Relaxed crystal structures

Mg3TiSe5 (P-4m2), relaxed in r2SCAN+rVV10:
{"group": "P-4m2", "cell": {"a": 3.78, "c": 15.436}, "sites": [["Mg", "1a", 0, 0, 0], ["Mg", "2f", 0.5, 0.5, 0.1713], ["Ti", "1c", 0.5, 0.5, 0.5], ["Se", "1b", 0.5, 0.5, 0], ["Se", "2e", 0, 0, 0.183], ["Se", "2g", 0, 0.5, 0.4044]]}

Mg3TiSe5 (C2/c), relaxed in r2SCAN+rVV10:
{"group": "C2/c", "cell": {"a": 6.685, "b": 18.716, "c": 6.531, "beta": 109.54}, "sites": [["Ti", "4e", 0, 0.0477, 0.25], ["Mg", "4e", 0, 0.2482, 0.25], ["Mg", "4e", 0, 0.6469, 0.25], ["Mg", "4e", 0, 0.853, 0.25], ["Se", "8f", 0.2326, 0.0448, 0.0088], ["Se", "8f", 0.2462, 0.1461, 0.491], ["Se", "4c", 0.25, 0.25, 0]]}

Mg3TiSe5 (P-3m1), relaxed in r2SCAN+rVV10:
{"group": "P-3m1", "cell": {"a": 3.778, "c": 122.532}, "sites": [["Se", "2c", 0, 0, 0.0095], ["Se", "2d", "1/3", "2/3", 0.0338], ["Se", "2d", "2/3", "1/3", 0.0598], ["Se", "2c", 0, 0, 0.0858], ["Se", "2d", "1/3", "2/3", 0.1118], ["Se", "2d", "2/3", "1/3", 0.1377], ["Se", "2c", 0, 0, 0.1637], ["Se", "2d", "1/3", "2/3", 0.1897], ["Se", "2d", "2/3", "1/3", 0.2157], ["Se", "2c", 0, 0, 0.2417], ["Se", "2d", "1/3", "2/3", 0.2677], ["Se", "2d", "2/3", "1/3", 0.2937], ["Se", "2c", 0, 0, 0.3197], ["Mg", "2d", "2/3", "1/3", 0.0206], ["Mg", "2c", 0, 0, 0.0468], ["Mg", "2d", "1/3", "2/3", 0.0728], ["Mg", "2d", "2/3", "1/3", 0.0988], ["Mg", "2c", 0, 0, 0.1248], ["Mg", "2d", "1/3", "2/3", 0.1507], ["Mg", "2d", "2/3", "1/3", 0.1767], ["Mg", "2c", 0, 0, 0.2027], ["Mg", "2d", "1/3", "2/3", 0.2287], ["Mg", "2d", "2/3", "1/3", 0.2547], ["Mg", "2c", 0, 0, 0.2807], ["Mg", "2d", "1/3", "2/3", 0.3066], ["Ti", "2d", "2/3", "1/3", 0.3334], ["Se", "2d", "1/3", "2/3", 0.3441], ["Se", "2c", 0, 0, 0.3689], ["Ti", "2d", "2/3", "1/3", 0.3805], ["Se", "2d", "1/3", "2/3", 0.3921], ["Se", "2c", 0, 0, 0.4164], ["Ti", "2d", "2/3", "1/3", 0.4281], ["Se", "2d", "1/3", "2/3", 0.4397], ["Se", "2c", 0, 0, 0.4639], ["Ti", "2d", "2/3", "1/3", 0.4755], ["Se", "2d", "1/3", "2/3", 0.4871]]}

Mg3TiSe5 (P2/c), relaxed in r2SCAN+rVV10:
{"group": "P2/c", "cell": {"a": 6.686, "b": 37.346, "c": 6.504, "beta": 109.06}, "sites": [["Ti", "2e", 0, 0.0253, 0.25], ["Ti", "2e", 0, 0.0684, 0.75], ["Ti", "2e", 0, 0.119, 0.25], ["Ti", "2e", 0, 0.1632, 0.75], ["Se", "4g", 0.2371, 0.0239, 0.0002], ["Se", "4g", 0.2357, 0.0698, 0.4992], ["Se", "4g", 0.2315, 0.118, 0.0008], ["Se", "4g", 0.2381, 0.1634, 0.5068], ["Mg", "2e", 0, 0.2149, 0.25], ["Mg", "2f", 0.5, 0.2152, 0.75], ["Se", "4g", 0.2446, 0.2139, 0.9893], ["Mg", "2e", 0, 0.265, 0.75], ["Mg", "2f", 0.5, 0.2655, 0.25], ["Se", "4g", 0.2523, 0.2662, 0.4959], ["Mg", "2e", 0, 0.3184, 0.25], ["Mg", "2f", 0.5, 0.3183, 0.75], ["Se", "4g", 0.2494, 0.3179, -0.0011], ["Mg", "2e", 0, 0.3699, 0.75], ["Mg", "2f", 0.5, 0.3697, 0.25], ["Se", "4g", 0.2501, 0.3701, 0.4998], ["Mg", "2e", 0, 0.4221, 0.25], ["Mg", "2f", 0.5, 0.4221, 0.75], ["Se", "4g", 0.25, 0.422, 0], ["Mg", "2e", 0, 0.4739, 0.75], ["Mg", "2f", 0.5, 0.4739, 0.25], ["Se", "4g", 0.25, 0.4741, 0.5]]}

Mg3TiSe5 (P21/m), relaxed in r2SCAN+rVV10:
{"group": "P2_1/m", "cell": {"a": 6.693, "b": 3.758, "c": 64.557, "beta": 109.29}, "sites": [["Se", "2e", 0.2369, 0.25, 0], ["Ti", "2e", 0.0004, 0.25, 0.0234], ["Se", "2e", 0.7611, 0.25, 0.0469], ["Se", "2e", 0.2327, 0.75, 0.0468], ["Ti", "2e", -0.0075, 0.75, 0.0702], ["Se", "2e", 0.7593, 0.75, 0.0939], ["Se", "2e", 0.2336, 0.25, 0.0936], ["Ti", "2e", 0.003, 0.25, 0.1172], ["Se", "2e", 0.7639, 0.25, 0.1415], ["Se", "2e", 0.2241, 0.75, 0.1406], ["Ti", "2e", 0.9801, 0.75, 0.1647], ["Se", "2e", 0.7572, 0.75, 0.1884], ["Se", "2e", 0.2425, 0.25, 0.1879], ["Mg", "2e", 0.0012, 0.25, 0.2137], ["Mg", "2e", 0.5071, 0.75, 0.214], ["Se", "2e", 0.752, 0.25, 0.2398], ["Se", "2e", 0.2562, 0.75, 0.2401], ["Mg", "2e", 0.0047, 0.75, 0.2659], ["Mg", "2e", 0.503, 0.25, 0.266], ["Se", "2e", 0.7541, 0.75, 0.292], ["Se", "2e", 0.2528, 0.25, 0.2919], ["Mg", "2e", 0.0029, 0.25, 0.318], ["Mg", "2e", 0.5032, 0.75, 0.3179], ["Se", "2e", 0.7524, 0.25, 0.344], ["Se", "2e", 0.2528, 0.75, 0.344], ["Mg", "2e", 0.0023, 0.75, 0.37], ["Mg", "2e", 0.5022, 0.25, 0.37], ["Se", "2e", 0.7518, 0.75, 0.396], ["Se", "2e", 0.2517, 0.25, 0.396], ["Mg", "2e", 0.0014, 0.25, 0.422], ["Mg", "2e", 0.5014, 0.75, 0.422], ["Se", "2e", 0.7509, 0.25, 0.448], ["Se", "2e", 0.2509, 0.75, 0.448], ["Mg", "2e", 0.0005, 0.75, 0.474], ["Mg", "2e", 0.5004, 0.25, 0.474], ["Se", "2e", 0.25, 0.25, 0.5]]}

Mg3TiSe5 (P21/m), relaxed in r2SCAN+rVV10:
{"group": "P2_1/m", "cell": {"a": 11.737, "b": 3.741, "c": 35.051, "beta": 88.12}, "sites": [["Mg", "2e", 0.0795, 0.25, 0.0394], ["Mg", "2e", 0.413, 0.25, 0.0394], ["Mg", "2e", 0.7459, 0.25, 0.0395], ["Se", "2e", 0.2464, 0.75, 0.0388], ["Se", "2e", 0.5795, 0.75, 0.039], ["Se", "2e", 0.9128, 0.75, 0.0388], ["Se", "2e", 0.0719, 0.25, 0.1174], ["Se", "2e", 0.4051, 0.25, 0.1176], ["Se", "2e", 0.7385, 0.25, 0.1176], ["Mg", "2e", 0.2385, 0.75, 0.1165], ["Mg", "2e", 0.5719, 0.75, 0.1169], ["Mg", "2e", 0.9054, 0.75, 0.1165], ["Mg", "2e", 0.0639, 0.25, 0.1973], ["Mg", "2e", 0.3982, 0.25, 0.1971], ["Mg", "2e", 0.73, 0.25, 0.1971], ["Se", "2e", 0.2307, 0.75, 0.1945], ["Se", "2e", 0.5643, 0.75, 0.1951], ["Se", "2e", 0.8979, 0.75, 0.1943], ["Se", "2e", 0.0559, 0.25, 0.276], ["Se", "2e", 0.3895, 0.25, 0.2751], ["Se", "2e", 0.7237, 0.25, 0.275], ["Mg", "2e", 0.2229, 0.75, 0.2696], ["Mg", "2e", 0.5573, 0.75, 0.2719], ["Mg", "2e", 0.8904, 0.75, 0.2694], ["Se", "2e", 0.3144, 0.25, 0.3716], ["Se", "2e", 0.8198, 0.25, 0.37], ["Se", "2e", 0.5648, 0.75, 0.3679], ["Se", "2e", 0.0693, 0.75, 0.3715], ["Ti", "2e", 0.1412, 0.25, 0.4158], ["Ti", "2e", 0.3911, 0.75, 0.4134], ["Ti", "2e", 0.6424, 0.25, 0.4117], ["Ti", "2e", 0.8929, 0.75, 0.4133], ["Se", "2e", 0.9659, 0.25, 0.4576], ["Se", "2e", 0.2196, 0.75, 0.4582], ["Se", "2e", 0.4704, 0.25, 0.456], ["Se", "2e", 0.7157, 0.75, 0.455]]}

Mg3TiSe5 (P21/m), relaxed in r2SCAN+rVV10:
{"group": "P2_1/m", "cell": {"a": 6.681, "b": 3.769, "c": 15.38, "beta": 97.04}, "sites": [["Se", "2e", 0.2254, 0.25, -0.003], ["Ti", "2e", 0.9322, 0.25, 0.0965], ["Se", "2e", 0.6621, 0.25, 0.1905], ["Se", "2e", 0.1514, 0.75, 0.1881], ["Mg", "2e", 0.8557, 0.75, 0.2914], ["Mg", "2e", 0.3594, 0.25, 0.2929], ["Se", "2e", 0.5518, 0.75, 0.3958], ["Se", "2e", 0.0559, 0.25, 0.3967], ["Mg", "2e", 0.7514, 0.25, 0.4998]]}

Mg3TiSe5 (P21/m), relaxed in r2SCAN+rVV10:
{"group": "P2_1/m", "cell": {"a": 7.757, "b": 3.756, "c": 57.105, "beta": 113.26}, "sites": [["Ti", "2e", -0.0532, 0.25, 0.0228], ["Se", "2e", 0.1833, 0.75, 0.0254], ["Se", "2e", 0.7106, 0.75, 0.0203], ["Ti", "2e", -0.1586, 0.75, 0.0685], ["Se", "2e", 0.0779, 0.25, 0.0711], ["Se", "2e", 0.6054, 0.25, 0.0661], ["Ti", "2e", -0.2635, 0.25, 0.1142], ["Se", "2e", 0.4996, 0.75, 0.1123], ["Se", "2e", 0.9714, 0.75, 0.1167], ["Ti", "2e", -0.3896, 0.75, 0.1597], ["Se", "2e", 0.399, 0.25, 0.1604], ["Se", "2e", 0.8606, 0.25, 0.1619], ["Mg", "2e", 0.0535, 0.25, 0.2136], ["Mg", "2e", 0.5293, 0.25, 0.212], ["Se", "2e", 0.2906, 0.75, 0.2131], ["Se", "2e", 0.7861, 0.75, 0.2108], ["Mg", "2e", -0.0569, 0.75, 0.2657], ["Mg", "2e", 0.4388, 0.75, 0.2637], ["Se", "2e", 0.1877, 0.25, 0.265], ["Se", "2e", 0.6948, 0.25, 0.2646], ["Mg", "2e", -0.1573, 0.25, 0.317], ["Mg", "2e", 0.344, 0.25, 0.3172], ["Se", "2e", 0.0944, 0.75, 0.3175], ["Se", "2e", 0.592, 0.75, 0.3166], ["Mg", "2e", 0.2454, 0.75, 0.3695], ["Mg", "2e", 0.7449, 0.75, 0.3692], ["Se", "2e", 0.4958, 0.25, 0.3693], ["Se", "2e", 0.9947, 0.25, 0.3693], ["Mg", "2e", 0.1468, 0.25, 0.4216], ["Mg", "2e", 0.6475, 0.25, 0.4216], ["Se", "2e", 0.3971, 0.75, 0.4216], ["Se", "2e", 0.8971, 0.75, 0.4216], ["Mg", "2e", 0.049, 0.75, 0.4738], ["Mg", "2e", 0.5491, 0.75, 0.4739], ["Se", "2e", 0.2991, 0.25, 0.4739], ["Se", "2e", 0.799, 0.25, 0.4739]]}

Mg3TiSe5 (C2/m), relaxed in r2SCAN+rVV10:
{"group": "C2/m", "cell": {"a": 27.049, "b": 3.751, "c": 7.734, "beta": 97.53}, "sites": [["Mg", "2a", 0, 0, 0], ["Mg", "2c", 0, 0, 0.5], ["Se", "4i", 0.0009, 0.5, 0.2421], ["Mg", "4i", 0.1, 0.5, 0.7849], ["Mg", "4i", 0.1035, 0.5, 0.3065], ["Se", "4i", 0.0997, 0, 0.5462], ["Se", "4i", 0.1064, 0, 0.0465], ["Ti", "4i", 0.2057, 0, 0.1202], ["Se", "4i", 0.2044, 0.5, 0.3329], ["Se", "4i", 0.2021, 0.5, 0.8723]]}

Mg3TiSe5 (P21/m), relaxed in r2SCAN+rVV10:
{"group": "P2_1/m", "cell": {"a": 6.387, "b": 3.73, "c": 32.281, "beta": 90.45}, "sites": [["Mg", "2e", 0.0022, 0.25, 0.0519], ["Mg", "2e", 0.0091, 0.25, 0.2616], ["Mg", "2e", 0.4935, 0.25, 0.8442], ["Mg", "2e", 0.5066, 0.25, 0.2582], ["Mg", "2e", 0.502, 0.25, 0.052], ["Mg", "2e", 0.9934, 0.25, 0.844], ["Ti", "2e", 0.4867, 0.25, 0.641], ["Ti", "2e", 0.5017, 0.25, 0.4531], ["Se", "2e", 0.2361, 0.25, 0.7748], ["Se", "2e", 0.2493, 0.25, 0.9828], ["Se", "2e", 0.2576, 0.25, 0.1904], ["Se", "2e", 0.2627, 0.25, 0.5766], ["Se", "2e", 0.2777, 0.25, 0.3882], ["Se", "2e", 0.7421, 0.25, 0.3281], ["Se", "2e", 0.7348, 0.25, 0.5173], ["Se", "2e", 0.7367, 0.25, 0.7059], ["Se", "2e", 0.7465, 0.25, 0.9133], ["Se", "2e", 0.755, 0.25, 0.1211]]}

Mg3TiSe5 (P21/m), relaxed in r2SCAN+rVV10:
{"group": "P2_1/m", "cell": {"a": 6.386, "b": 3.73, "c": 64.528, "beta": 90.03}, "sites": [["Mg", "2e", 0.0001, 0.25, 0.026], ["Mg", "2e", 0.5001, 0.25, 0.026], ["Se", "2e", 0.75, 0.75, 0.0086], ["Se", "2e", 0.2501, 0.75, 0.0434], ["Mg", "2e", 0.0002, 0.75, 0.078], ["Mg", "2e", 0.5002, 0.75, 0.078], ["Se", "2e", 0.7502, 0.25, 0.0606], ["Se", "2e", 0.2503, 0.25, 0.0954], ["Mg", "2e", 0.0004, 0.25, 0.13], ["Mg", "2e", 0.5003, 0.25, 0.13], ["Se", "2e", 0.7503, 0.75, 0.1126], ["Se", "2e", 0.2504, 0.75, 0.1474], ["Mg", "2e", 0.0006, 0.75, 0.182], ["Mg", "2e", 0.5005, 0.75, 0.182], ["Se", "2e", 0.7504, 0.25, 0.1646], ["Se", "2e", 0.2506, 0.25, 0.1994], ["Mg", "2e", 0.0009, 0.25, 0.2341], ["Mg", "2e", 0.501, 0.25, 0.234], ["Se", "2e", 0.7507, 0.75, 0.2166], ["Se", "2e", 0.2506, 0.75, 0.2513], ["Mg", "2e", -0.0006, 0.75, 0.2869], ["Mg", "2e", 0.4971, 0.75, 0.2853], ["Se", "2e", 0.7553, 0.25, 0.2687], ["Se", "2e", 0.252, 0.25, 0.3033], ["Ti", "2e", 0.5003, 0.25, 0.3356], ["Se", "2e", 0.7304, 0.75, 0.3201], ["Se", "2e", 0.2651, 0.75, 0.3504], ["Ti", "2e", 0.4902, 0.75, 0.3827], ["Se", "2e", 0.7254, 0.25, 0.3676], ["Se", "2e", 0.255, 0.25, 0.398], ["Ti", "2e", 0.4915, 0.25, 0.4296], ["Se", "2e", 0.7264, 0.75, 0.4143], ["Se", "2e", 0.2581, 0.75, 0.4451], ["Ti", "2e", 0.4964, 0.75, 0.4765], ["Se", "2e", 0.7299, 0.25, 0.4611], ["Se", "2e", 0.2636, 0.25, 0.4921]]}
